Relaxed structures from a DFT study of Cl substituting for Si at the coincidence interface of Si-terminated CoSi2(111) with Si-terminated 3C-SiC(111)

They can include metastable forms and reference structures, such as a clean host or a free molecule. Learned potentials proposed many of the starting structures, and made any amorphous part.

A slab (C52ClCo36Si123), relaxed in r2SCAN with the first 53 atoms held:
212
Lattice="11.2757 0 0 -5.6379 9.765 0 0 0 33.52" pbc="T T F"
Si 0.004 0 13.895
Si 6.061 1.487 14.012
Si 0.769 2.977 14.017
Si 3.901 3.776 14.012
Si 6.963 4.503 14.012
Si -1.332 5.278 14.03
Si 1.738 5.97 14.03
Si -3.438 7.615 14.017
Si -0.395 8.283 14.03
Si 2.681 8.939 14.017
Si 2.999 0.852 14.07
Si 9.044 2.168 14.07
Si 4.882 6.745 14.07
C 9.593 0.386 14.632
C 1.181 1.268 14.632
C -0.994 3.494 14.591
C 2.13 4.197 14.561
C -3.062 5.826 14.561
C 3.115 7.154 14.591
C 6.151 8.112 14.632
C -2.11 8.883 14.591
C 0.944 9.508 14.561
C 4.352 2.074 14.696
C 7.309 2.729 14.696
C 5.264 4.963 14.696
C 0.004 6.51 14.671
Si 5.642 3.255 16.244
Si 0.004 0 16.348
Si -1.45 3.329 16.417
Si 2.08 3.745 16.365
Si -3.429 6.095 16.365
Si 3.485 6.842 16.417
Si -2.024 9.36 16.417
Si 1.361 9.69 16.365
Si 0.004 6.51 16.596
Co 0.56 2.131 16.913
Co 3.724 2.077 16.869
Co 7.621 2.183 16.869
Co 5.58 5.505 16.869
Co -4.067 8.218 16.913
Co 3.518 9.182 16.913
Co -1.726 5.23 17.536
Co 1.977 5.653 17.536
Co -0.24 8.648 17.536
Si 2.005 0.775 17.835
Si 9.608 1.346 17.835
Si 5.312 7.645 17.835
Si 5.624 1.184 17.851
Si 0.259 4.25 17.872
Si 3.857 4.306 17.851
Si 7.444 4.276 17.851
Si -2.081 7.419 17.872
Si 1.834 7.861 17.872
Cl 6.074 1.503 4.44
Si 0.001 -0.001 6.501
Si 3.038 0.754 6.504
Si 6.074 1.502 6.514
Si 9.111 2.255 6.504
Si 0.877 3.011 6.504
Si 3.911 3.759 6.514
Si 6.946 4.508 6.514
Si -1.296 5.26 6.501
Si 1.74 6.006 6.502
Si 4.776 6.76 6.503
Si -3.462 7.506 6.503
Si -0.427 8.261 6.5
Si 2.597 9.009 6.505
C 9.538 0.497 7.088
C 1.302 1.255 7.092
C 4.352 2 7.103
C 7.368 2.743 7.103
C -0.861 3.507 7.091
C 2.178 4.258 7.106
C 5.213 5.009 7.104
C -3.026 5.755 7.105
C 0.008 6.509 7.094
C 3.04 7.258 7.093
C 6.081 8.011 7.092
C -2.16 8.764 7.087
C 0.863 9.527 7.102
Si 9.538 0.494 8.993
Si 1.3 1.258 8.994
Si 4.335 2.006 9.007
Si 7.377 2.749 9.008
Si -0.864 3.507 8.993
Si 2.173 4.265 9.007
Si 5.214 5.011 9.008
Si -3.023 5.756 9.007
Si 0.005 6.51 8.996
Si 3.04 7.259 8.994
Si 6.084 8.012 8.994
Si -2.161 8.765 8.992
Si 0.864 9.511 9.006
C 4.765 0.251 9.625
C 7.804 0.991 9.619
C -0.443 1.754 9.595
C 2.6 2.513 9.615
C 5.642 3.255 9.617
C 8.681 3.997 9.62
C 0.434 4.761 9.611
C 3.479 5.516 9.624
C 6.522 6.261 9.617
C -1.725 7.014 9.61
C 1.305 7.759 9.608
C 4.345 8.502 9.596
C -3.89 9.273 9.595
Si 4.755 0.255 11.526
Si 7.802 0.972 11.516
Si -0.453 1.753 11.487
Si 2.585 2.526 11.514
Si 5.642 3.255 11.508
Si 8.682 3.987 11.524
Si 0.425 4.761 11.508
Si 3.487 5.523 11.525
Si 6.539 6.268 11.515
Si -1.722 7.02 11.508
Si 1.308 7.751 11.507
Si 4.352 8.493 11.487
Si -3.887 9.284 11.487
C 0.004 0 12.04
C 3.018 0.794 12.146
C 6.059 1.499 12.124
C 9.085 2.214 12.146
C 0.83 3.007 12.112
C 3.913 3.772 12.123
C 6.954 4.494 12.123
C -1.303 5.266 12.13
C 1.734 6.002 12.13
C 4.822 6.758 12.146
C -3.442 7.547 12.113
C -0.42 8.263 12.131
C 2.625 8.977 12.114
Si 0.161 2.143 19.317
Si 3.755 2.137 19.3
Si 7.552 2.18 19.301
Si 5.616 5.444 19.302
Si -3.856 8.556 19.318
Si 3.708 8.829 19.314
Si 1.872 5.359 19.683
Si -1.923 5.456 19.685
Si 0.061 8.692 19.683
Co 1.941 0.962 20.087
Co 5.681 1.127 20.116
Co 9.478 1.197 20.086
Co 3.786 4.278 20.128
Co 7.455 4.347 20.13
Co 5.505 7.603 20.086
Co -0.036 4.293 20.162
Co -1.891 7.645 20.155
Co 1.943 7.575 20.151
Si 7.595 0.06 20.928
Si 1.9 3.158 20.94
Si 7.428 6.539 20.94
Si -5.635 9.761 20.919
Si 3.809 0.036 20.985
Si 5.64 3.248 20.964
Si 9.339 3.275 20.999
Si 3.776 6.444 20.999
Si 0.004 6.504 21.008
Si 1.887 1.052 22.444
Si 9.425 1.099 22.442
Si 5.614 7.598 22.439
Si 5.655 1.092 22.454
Si -0.003 4.324 22.499
Si 3.766 4.325 22.475
Si 7.506 4.344 22.477
Si -1.884 7.598 22.486
Si 1.9 7.588 22.483
Co 3.778 0 23.246
Co 7.545 0 23.199
Co 1.889 3.225 23.223
Co 5.641 3.252 23.245
Co 7.504 6.521 23.223
Co -5.633 9.757 23.227
Co 9.377 3.256 23.266
Co 0.004 6.518 23.26
Co 3.762 6.49 23.265
Si -0.004 2.166 24.022
Si 3.769 2.158 24.027
Si 7.515 2.155 24.029
Si -1.88 5.433 24.045
Si 1.873 5.405 24.045
Si 5.643 5.418 24.04
Si -3.745 8.686 24.032
Si 0.022 8.688 24.032
Si 3.762 8.671 24.032
Si 1.92 3.225 25.54
Si 5.641 3.26 25.539
Si -3.757 6.509 25.541
Si -1.874 9.753 25.532
Si 1.894 9.757 25.498
Si 5.638 9.761 25.543
Si 9.358 3.232 25.562
Si 0.004 6.548 25.557
Si 3.754 6.505 25.561
Co 3.812 2.136 26.301
Co 7.464 2.128 26.305
Co 0.004 2.181 26.299
Co -1.87 5.417 26.324
Co 1.864 5.399 26.325
Co 5.643 5.423 26.329
Co -3.759 8.677 26.322
Co 0.018 8.739 26.309
Co 3.756 8.682 26.329
Si 1.855 1.095 26.933
Si 9.428 1.099 26.938
Si 3.734 4.348 26.943
Si 7.546 4.348 26.947
Si -0.006 4.333 26.968
Si 1.885 7.548 26.954
Si -1.874 7.566 26.951
Si 5.638 7.594 26.985

A slab (C52ClCo36Si123, net moment 1 μB), relaxed in r2SCAN with the first 53 atoms held:
212
Lattice="11.2757 0 0 -5.6379 9.765 0 0 0 33.52" pbc="T T F"
Si 0.004 0 13.895
Si 6.061 1.487 14.012
Si 0.769 2.977 14.017
Si 3.901 3.776 14.012
Si 6.963 4.503 14.012
Si -1.332 5.278 14.03
Si 1.738 5.97 14.03
Si -3.438 7.615 14.017
Si -0.395 8.283 14.03
Si 2.681 8.939 14.017
Si 2.999 0.852 14.07
Si 9.044 2.168 14.07
Si 4.882 6.745 14.07
C 9.593 0.386 14.632
C 1.181 1.268 14.632
C -0.994 3.494 14.591
C 2.13 4.197 14.561
C -3.062 5.826 14.561
C 3.115 7.154 14.591
C 6.151 8.112 14.632
C -2.11 8.883 14.591
C 0.944 9.508 14.561
C 4.352 2.074 14.696
C 7.309 2.729 14.696
C 5.264 4.963 14.696
C 0.004 6.51 14.671
Si 5.642 3.255 16.244
Si 0.004 0 16.348
Si -1.45 3.329 16.417
Si 2.08 3.745 16.365
Si -3.429 6.095 16.365
Si 3.485 6.842 16.417
Si -2.024 9.36 16.417
Si 1.361 9.69 16.365
Si 0.004 6.51 16.596
Co 0.56 2.131 16.913
Co 3.724 2.077 16.869
Co 7.621 2.183 16.869
Co 5.58 5.505 16.869
Co -4.067 8.218 16.913
Co 3.518 9.182 16.913
Co -1.726 5.23 17.536
Co 1.977 5.653 17.536
Co -0.24 8.648 17.536
Si 2.005 0.775 17.835
Si 9.608 1.346 17.835
Si 5.312 7.645 17.835
Si 5.624 1.184 17.851
Si 0.259 4.25 17.872
Si 3.857 4.306 17.851
Si 7.444 4.276 17.851
Si -2.081 7.419 17.872
Si 1.834 7.861 17.872
Si 3.037 0.752 6.504
Si 6.074 1.502 6.512
Si 9.109 2.252 6.502
Si 0.878 3.01 6.503
Si 3.914 3.759 6.513
Si 6.946 4.509 6.514
Si -1.298 5.26 6.499
Si 1.74 6.007 6.501
Si 4.777 6.758 6.506
Si -3.462 7.508 6.505
Si -0.429 8.263 6.5
Si 2.599 9.009 6.505
Si -5.638 9.764 6.504
C 9.538 0.496 7.092
C 1.301 1.254 7.091
C 4.338 2.002 7.103
C 7.377 2.754 7.103
C -0.861 3.506 7.087
C 2.179 4.26 7.102
C 5.213 5.01 7.108
C -3.026 5.757 7.104
C 0.006 6.51 7.09
C 3.041 7.257 7.092
C 6.08 8.011 7.093
C -2.161 8.764 7.091
C 0.868 9.514 7.103
Si 9.538 0.494 8.994
Si 1.3 1.259 8.994
Si 4.335 2.005 9.007
Si 7.377 2.75 9.007
Si -0.864 3.506 8.991
Si 2.174 4.265 9.006
Si 5.214 5.011 9.01
Si -3.023 5.756 9.007
Si 0.005 6.51 8.994
Si 3.04 7.258 8.994
Si 6.084 8.012 8.995
Si -2.161 8.765 8.994
Si 0.865 9.511 9.006
C 4.766 0.251 9.623
C 7.804 0.992 9.617
C -0.443 1.754 9.595
C 2.599 2.514 9.616
C 5.641 3.255 9.615
C 8.682 3.998 9.622
C 0.434 4.76 9.608
C 3.479 5.516 9.624
C 6.522 6.261 9.618
C -1.725 7.013 9.61
C 1.305 7.757 9.61
C 4.345 8.502 9.597
C -3.891 9.274 9.596
Si 4.756 0.255 11.525
Si 7.801 0.972 11.515
Si -0.453 1.754 11.487
Si 2.584 2.526 11.515
Si 5.642 3.255 11.508
Si 8.683 3.988 11.525
Si 0.425 4.761 11.507
Si 3.487 5.523 11.525
Si 6.54 6.268 11.515
Si -1.722 7.02 11.508
Si 1.308 7.75 11.507
Si 4.352 8.493 11.488
Si -3.887 9.284 11.487
C 0.004 0 12.04
C 3.018 0.794 12.146
C 6.059 1.5 12.123
C 9.085 2.214 12.146
C 0.829 3.007 12.113
C 3.913 3.772 12.123
C 6.954 4.494 12.123
C -1.302 5.266 12.13
C 1.734 6.001 12.13
C 4.822 6.758 12.146
C -3.442 7.547 12.114
C -0.42 8.263 12.131
C 2.625 8.977 12.113
Si 0.165 2.141 19.318
Si 3.756 2.135 19.301
Si 7.556 2.179 19.3
Si 5.62 5.442 19.302
Si -3.852 8.554 19.319
Si 3.711 8.829 19.314
Si -1.909 5.446 19.689
Si 1.871 5.351 19.686
Si 0.065 8.688 19.683
Co 1.944 0.96 20.084
Co 5.684 1.124 20.113
Co 9.48 1.198 20.085
Co 3.789 4.275 20.125
Co 7.463 4.345 20.125
Co -1.885 7.637 20.149
Co 1.946 7.57 20.146
Co 5.508 7.601 20.084
Co -0.028 4.283 20.184
Si 7.597 0.057 20.926
Si 7.435 6.535 20.936
Si -5.632 9.762 20.916
Si 3.811 0.032 20.98
Si 1.909 3.153 20.958
Si 5.646 3.245 20.958
Si 9.341 3.271 21.019
Si 3.777 6.439 20.994
Si 0.01 6.5 21.023
Si 1.893 1.047 22.439
Si 9.426 1.097 22.439
Si 5.618 7.596 22.434
Si 5.657 1.087 22.452
Si 0.001 4.318 22.53
Si 3.769 4.318 22.471
Si 7.507 4.338 22.473
Si -1.88 7.596 22.481
Si 1.902 7.587 22.48
Co 1.903 3.213 23.248
Co 5.644 3.244 23.236
Co 7.511 6.516 23.216
Co -5.631 9.759 23.22
Co -1.854 9.762 23.237
Co 1.908 9.764 23.196
Co 9.368 3.246 23.291
Co 0.008 6.527 23.28
Co 3.761 6.484 23.256
Si -0.002 2.164 24.038
Si 5.645 5.428 24.025
Si -3.755 8.676 24.017
Si 3.777 8.661 24.017
Si 3.782 2.148 24.069
Si 7.508 2.15 24.07
Si -1.876 5.429 24.057
Si 1.875 5.401 24.057
Si 0.022 8.694 24.069
Si 5.643 3.309 25.484
Si 7.514 6.509 25.535
Si -1.918 9.722 25.479
Si 1.939 9.728 25.456
Si 5.642 9.75 25.536
Si 1.954 3.202 25.575
Si 9.326 3.207 25.594
Si 3.765 6.504 25.553
Si 0.006 6.581 25.586
Co 0.005 2.172 26.317
Co -1.871 5.415 26.337
Co 1.872 5.4 26.338
Co 5.645 5.409 26.322
Co -3.748 8.677 26.314
Co 3.754 8.68 26.316
Co 3.911 2.076 26.402
Co 7.369 2.069 26.402
Co 0.018 8.843 26.407
Si 1.857 1.079 26.962
Si 9.43 1.081 26.967
Si -0.002 4.331 26.954
Si 3.747 4.352 26.973
Si 7.538 4.354 26.975
Si -1.881 7.567 26.977
Si 1.898 7.553 26.979
Si 5.642 7.59 27.002
Cl 5.639 1.08 27.757

A slab (C52ClCo36Si123, net moment 11.7 μB), relaxed in r2SCAN with the first 53 atoms held:
212
Lattice="11.2757 0 0 -5.6379 9.765 0 0 0 33.52" pbc="T T F"
Si 0.004 0 13.895
Si 6.061 1.487 14.012
Si 0.769 2.977 14.017
Si 3.901 3.776 14.012
Si 6.963 4.503 14.012
Si -1.332 5.278 14.03
Si 1.738 5.97 14.03
Si -3.438 7.615 14.017
Si -0.395 8.283 14.03
Si 2.681 8.939 14.017
Si 2.999 0.852 14.07
Si 9.044 2.168 14.07
Si 4.882 6.745 14.07
C 9.593 0.386 14.632
C 1.181 1.268 14.632
C -0.994 3.494 14.591
C 2.13 4.197 14.561
C -3.062 5.826 14.561
C 3.115 7.154 14.591
C 6.151 8.112 14.632
C -2.11 8.883 14.591
C 0.944 9.508 14.561
C 4.352 2.074 14.696
C 7.309 2.729 14.696
C 5.264 4.963 14.696
C 0.004 6.51 14.671
Si 5.642 3.255 16.244
Si 0.004 0 16.348
Si -1.45 3.329 16.417
Si 2.08 3.745 16.365
Si -3.429 6.095 16.365
Si 3.485 6.842 16.417
Si -2.024 9.36 16.417
Si 1.361 9.69 16.365
Si 0.004 6.51 16.596
Co 0.56 2.131 16.913
Co 3.724 2.077 16.869
Co 7.621 2.183 16.869
Co 5.58 5.505 16.869
Co -4.067 8.218 16.913
Co 3.518 9.182 16.913
Co -1.726 5.23 17.536
Co 1.977 5.653 17.536
Co -0.24 8.648 17.536
Si 2.005 0.775 17.835
Si 9.608 1.346 17.835
Si 5.312 7.645 17.835
Si 5.624 1.184 17.851
Si 0.259 4.25 17.872
Si 3.857 4.306 17.851
Si 7.444 4.276 17.851
Si -2.081 7.419 17.872
Si 1.834 7.861 17.872
Cl 6.07 1.508 4.437
Si 0.006 0 6.501
Si 3.039 0.753 6.501
Si 6.074 1.503 6.511
Si 9.111 2.254 6.501
Si 0.872 3.01 6.501
Si 3.907 3.759 6.508
Si 6.944 4.507 6.508
Si -1.298 5.26 6.496
Si 1.739 6.007 6.496
Si 4.775 6.76 6.501
Si -3.463 7.506 6.5
Si -0.429 8.261 6.496
Si 2.603 9.012 6.5
C 9.543 0.498 7.091
C 1.305 1.257 7.095
C 4.352 2 7.1
C 7.367 2.744 7.1
C -0.865 3.508 7.093
C 2.173 4.259 7.104
C 5.209 5.01 7.105
C -3.029 5.755 7.104
C 0.005 6.51 7.092
C 3.038 7.26 7.093
C 6.079 8.011 7.093
C -2.163 8.763 7.09
C 0.865 9.527 7.096
Si 9.54 0.495 8.995
Si 1.302 1.259 8.996
Si 4.336 2.006 9.006
Si 7.377 2.749 9.006
Si -0.865 3.507 8.994
Si 2.172 4.265 9.007
Si 5.213 5.011 9.009
Si -3.024 5.756 9.006
Si 0.004 6.51 8.995
Si 3.039 7.259 8.994
Si 6.084 8.011 8.996
Si -2.162 8.764 8.993
Si 0.865 9.51 9.003
C 4.766 0.251 9.622
C 7.805 0.991 9.616
C -0.441 1.755 9.596
C 2.601 2.514 9.614
C 5.642 3.256 9.615
C 8.68 3.997 9.62
C 0.433 4.761 9.61
C 3.478 5.516 9.623
C 6.522 6.26 9.617
C -1.726 7.013 9.609
C 1.304 7.759 9.606
C 4.345 8.502 9.596
C -3.891 9.273 9.596
Si 4.756 0.255 11.525
Si 7.802 0.972 11.515
Si -0.453 1.754 11.488
Si 2.585 2.526 11.514
Si 5.642 3.255 11.508
Si 8.682 3.987 11.524
Si 0.426 4.761 11.508
Si 3.487 5.523 11.525
Si 6.539 6.268 11.515
Si -1.722 7.02 11.508
Si 1.308 7.751 11.507
Si 4.352 8.493 11.488
Si -3.887 9.284 11.488
C 0.004 0 12.039
C 3.019 0.794 12.144
C 6.059 1.499 12.122
C 9.085 2.214 12.144
C 0.83 3.007 12.112
C 3.913 3.772 12.122
C 6.954 4.494 12.122
C -1.303 5.266 12.129
C 1.734 6.002 12.129
C 4.822 6.758 12.144
C -3.442 7.547 12.112
C -0.42 8.263 12.13
C 2.624 8.977 12.112
Si 0.162 2.138 19.317
Si 3.756 2.132 19.301
Si 7.552 2.176 19.301
Si 5.617 5.44 19.302
Si -3.855 8.552 19.318
Si 3.708 8.826 19.314
Si 1.874 5.35 19.683
Si -1.922 5.448 19.685
Si 0.062 8.682 19.684
Co 1.942 0.957 20.087
Co 5.681 1.118 20.114
Co 9.478 1.192 20.085
Co 3.789 4.271 20.129
Co 7.455 4.342 20.13
Co 1.945 7.565 20.147
Co 5.505 7.599 20.086
Co -0.035 4.286 20.164
Co -1.891 7.637 20.155
Si 7.596 0.052 20.927
Si 1.903 3.152 20.941
Si 7.428 6.533 20.94
Si 5.641 9.756 20.919
Si 3.809 0.029 20.984
Si 5.642 3.239 20.964
Si 9.34 3.27 20.999
Si 3.778 6.437 20.999
Si 0.006 6.497 21.008
Si 1.888 1.044 22.444
Si 9.426 1.092 22.442
Si 5.615 7.592 22.439
Si 5.656 1.083 22.453
Si -0.001 4.316 22.501
Si 3.768 4.318 22.476
Si 7.507 4.336 22.477
Si -1.883 7.59 22.486
Si 1.902 7.58 22.481
Co 1.89 3.218 23.223
Co 5.643 3.243 23.246
Co 7.505 6.514 23.223
Co 5.643 9.749 23.227
Co -1.858 9.757 23.245
Co 1.909 9.757 23.198
Co 9.378 3.248 23.266
Co 0.006 6.51 23.259
Co 3.764 6.483 23.265
Si 3.77 2.15 24.027
Si 7.516 2.147 24.029
Si -0.003 2.159 24.022
Si -1.879 5.425 24.044
Si 1.874 5.398 24.044
Si 5.644 5.41 24.04
Si -3.744 8.679 24.033
Si 0.023 8.681 24.032
Si 3.763 8.663 24.033
Si 1.922 3.216 25.541
Si 5.642 3.251 25.539
Si 7.52 6.501 25.54
Si -1.872 9.745 25.532
Si 1.895 9.749 25.496
Si 5.639 9.753 25.543
Si 9.359 3.224 25.562
Si 0.005 6.54 25.557
Si 3.756 6.497 25.561
Co 3.813 2.128 26.302
Co 7.466 2.119 26.305
Co 0.006 2.173 26.299
Co -1.869 5.409 26.323
Co 1.866 5.391 26.325
Co 5.644 5.414 26.329
Co -3.757 8.669 26.323
Co 0.019 8.73 26.31
Co 3.756 8.674 26.33
Si 1.856 1.087 26.933
Si 9.431 1.092 26.938
Si 3.736 4.34 26.943
Si 7.547 4.341 26.947
Si -0.005 4.325 26.967
Si 1.886 7.538 26.955
Si -1.873 7.558 26.951
Si 5.639 7.587 26.985

A slab (C52ClCo36Si123, net moment 12.7 μB), relaxed in r2SCAN with the first 53 atoms held:
212
Lattice="11.2757 0 0 -5.6379 9.765 0 0 0 33.52" pbc="T T F"
Si 0.004 0 13.895
Si 6.061 1.487 14.012
Si 0.769 2.977 14.017
Si 3.901 3.776 14.012
Si 6.963 4.503 14.012
Si -1.332 5.278 14.03
Si 1.738 5.97 14.03
Si -3.438 7.615 14.017
Si -0.395 8.283 14.03
Si 2.681 8.939 14.017
Si 2.999 0.852 14.07
Si 9.044 2.168 14.07
Si 4.882 6.745 14.07
C 9.593 0.386 14.632
C 1.181 1.268 14.632
C -0.994 3.494 14.591
C 2.13 4.197 14.561
C -3.062 5.826 14.561
C 3.115 7.154 14.591
C 6.151 8.112 14.632
C -2.11 8.883 14.591
C 0.944 9.508 14.561
C 4.352 2.074 14.696
C 7.309 2.729 14.696
C 5.264 4.963 14.696
C 0.004 6.51 14.671
Si 5.642 3.255 16.244
Si 0.004 0 16.348
Si -1.45 3.329 16.417
Si 2.08 3.745 16.365
Si -3.429 6.095 16.365
Si 3.485 6.842 16.417
Si -2.024 9.36 16.417
Si 1.361 9.69 16.365
Si 0.004 6.51 16.596
Co 0.56 2.131 16.913
Co 3.724 2.077 16.869
Co 7.621 2.183 16.869
Co 5.58 5.505 16.869
Co -4.067 8.218 16.913
Co 3.518 9.182 16.913
Co -1.726 5.23 17.536
Co 1.977 5.653 17.536
Co -0.24 8.648 17.536
Si 2.005 0.775 17.835
Si 9.608 1.346 17.835
Si 5.312 7.645 17.835
Si 5.624 1.184 17.851
Si 0.259 4.25 17.872
Si 3.857 4.306 17.851
Si 7.444 4.276 17.851
Si -2.081 7.419 17.872
Si 1.834 7.861 17.872
Si 0.004 0 6.501
Si 3.04 0.754 6.501
Si 6.074 1.503 6.509
Si 9.109 2.253 6.501
Si 0.873 3.009 6.5
Si 3.908 3.757 6.509
Si 6.944 4.505 6.509
Si -1.298 5.259 6.496
Si 1.739 6.008 6.496
Si 4.776 6.759 6.501
Si -3.462 7.508 6.5
Si -0.428 8.263 6.495
Si 2.601 9.013 6.5
C 9.542 0.498 7.092
C 1.304 1.256 7.092
C 4.339 2.004 7.105
C 7.377 2.752 7.105
C -0.865 3.507 7.09
C 2.173 4.26 7.101
C 5.21 5.009 7.105
C -3.029 5.756 7.101
C 0.004 6.51 7.09
C 3.039 7.259 7.09
C 6.079 8.011 7.092
C -2.162 8.764 7.09
C 0.868 9.514 7.101
Si 9.54 0.494 8.995
Si 1.302 1.26 8.995
Si 4.336 2.006 9.008
Si 7.377 2.749 9.008
Si -0.865 3.507 8.993
Si 2.172 4.265 9.006
Si 5.213 5.011 9.008
Si -3.024 5.755 9.006
Si 0.004 6.51 8.994
Si 3.039 7.259 8.993
Si 6.083 8.011 8.995
Si -2.162 8.764 8.993
Si 0.865 9.51 9.006
C 4.766 0.251 9.622
C 7.804 0.991 9.616
C -0.442 1.755 9.595
C 2.599 2.515 9.616
C 5.642 3.255 9.615
C 8.682 3.999 9.622
C 0.433 4.761 9.608
C 3.478 5.516 9.622
C 6.522 6.26 9.616
C -1.726 7.013 9.608
C 1.304 7.757 9.608
C 4.345 8.502 9.595
C -3.891 9.274 9.595
Si 4.756 0.255 11.525
Si 7.802 0.972 11.515
Si -0.453 1.754 11.487
Si 2.584 2.526 11.515
Si 5.642 3.255 11.508
Si 8.683 3.988 11.525
Si 0.426 4.761 11.507
Si 3.487 5.523 11.525
Si 6.54 6.268 11.515
Si -1.722 7.02 11.507
Si 1.308 7.75 11.507
Si 4.352 8.493 11.487
Si -3.887 9.284 11.487
C 0.004 0 12.039
C 3.019 0.794 12.144
C 6.059 1.5 12.122
C 9.085 2.214 12.145
C 0.829 3.007 12.112
C 3.913 3.772 12.122
C 6.954 4.494 12.122
C -1.302 5.266 12.13
C 1.734 6.001 12.13
C 4.822 6.758 12.144
C -3.442 7.547 12.112
C -0.42 8.263 12.13
C 2.625 8.976 12.112
Si 0.166 2.141 19.318
Si 3.757 2.136 19.3
Si 7.557 2.179 19.3
Si 5.621 5.443 19.302
Si -3.851 8.554 19.319
Si 3.712 8.829 19.314
Si -1.907 5.446 19.69
Si 1.873 5.351 19.686
Si 0.067 8.689 19.683
Co 1.945 0.96 20.083
Co 5.685 1.125 20.113
Co 9.482 1.198 20.084
Co 3.791 4.274 20.125
Co 7.465 4.346 20.124
Co -1.883 7.639 20.148
Co 1.948 7.57 20.146
Co 5.509 7.601 20.084
Co -0.026 4.283 20.184
Si 7.598 0.058 20.926
Si 7.437 6.535 20.936
Si -5.631 9.763 20.917
Si 3.813 0.033 20.98
Si 1.91 3.153 20.958
Si 5.648 3.246 20.959
Si 9.343 3.271 21.019
Si 3.779 6.439 20.995
Si 0.012 6.501 21.023
Si 1.894 1.047 22.439
Si 9.428 1.098 22.439
Si 5.619 7.596 22.433
Si 5.659 1.088 22.452
Si 0.002 4.319 22.53
Si 3.771 4.318 22.471
Si 7.509 4.338 22.473
Si -1.878 7.596 22.48
Si 1.904 7.587 22.48
Co 7.548 -0.001 23.196
Co 1.905 3.213 23.248
Co 5.646 3.245 23.236
Co -3.763 6.517 23.215
Co -5.629 9.76 23.22
Co -1.853 9.762 23.236
Co 9.37 3.247 23.29
Co 0.01 6.527 23.28
Co 3.763 6.484 23.256
Si 0 2.165 24.039
Si 5.647 5.428 24.026
Si -3.753 8.676 24.017
Si 3.779 8.661 24.017
Si 3.784 2.148 24.069
Si 7.51 2.15 24.07
Si -1.874 5.43 24.057
Si 1.877 5.401 24.056
Si 0.024 8.695 24.069
Si 5.645 3.31 25.484
Si 7.516 6.509 25.535
Si -1.917 9.722 25.479
Si 1.942 9.728 25.455
Si 5.643 9.75 25.537
Si 1.957 3.202 25.574
Si 9.328 3.208 25.593
Si 3.767 6.504 25.554
Si 0.008 6.582 25.586
Co 0.007 2.173 26.317
Co -1.869 5.415 26.337
Co 1.874 5.4 26.337
Co 5.647 5.409 26.322
Co -3.746 8.678 26.314
Co 3.755 8.681 26.317
Co 3.914 2.075 26.402
Co 7.369 2.069 26.402
Co 0.02 8.845 26.407
Si 1.859 1.08 26.963
Si 9.432 1.083 26.968
Si 0 4.331 26.953
Si 3.749 4.352 26.974
Si 7.54 4.354 26.976
Si -1.879 7.567 26.977
Si 1.899 7.553 26.979
Si 5.644 7.59 27.003
Cl 5.641 1.079 27.755
